Relaxed structures: Li2VSe2

Shear strain was applied to Li2VSe2 between [001] and [100]. The strain is the decrease of the right angle between them, in hundredths of a radian. Indices refer to the conventional cell of the ordered crystal (P-4m2). Only the atoms relaxed in the strained cells.

Li2VSe2 (P-4m2), +2.25% shear strain between [001] and [100], spin-polarized, relaxed in PBEsol (VASP):
{"group": "Pm", "cell": {"a": 4.162, "b": 4.161, "c": 5.925, "beta": 91.29}, "sites": [["Li", "1a", 0.0034, 0, 0.5], ["Li", "1a", 0.9886, 0, 0.9997], ["Se", "1a", 0.4964, 0, 0.2646], ["Se", "1b", 0.0093, 0.5, 0.7355], ["V", "1b", 0.5023, 0.5, 0.5001]]}

Li2VSe2 (P-4m2), +4.5% shear strain between [001] and [100], spin-polarized, relaxed in PBEsol (VASP):
{"group": "Pm", "cell": {"a": 4.162, "b": 4.161, "c": 5.926, "beta": 92.58}, "sites": [["Li", "1a", 0.0069, 0, 0.5001], ["Li", "1a", 0.9774, 0, 0.9989], ["Se", "1a", 0.4927, 0, 0.2648], ["Se", "1b", 0.0185, 0.5, 0.7359], ["V", "1b", 0.5045, 0.5, 0.5004]]}

Li2VSe2 (P-4m2), +6.75% shear strain between [001] and [100], spin-polarized, relaxed in PBEsol (VASP):
{"group": "Pm", "cell": {"a": 4.164, "b": 4.161, "c": 5.928, "beta": 93.87}, "sites": [["Li", "1a", 0.0105, 0, 0.5002], ["Li", "1a", 0.966, 0, 0.9976], ["Se", "1a", 0.489, 0, 0.265], ["Se", "1b", 0.0277, 0.5, 0.7364], ["V", "1b", 0.5068, 0.5, 0.5008]]}
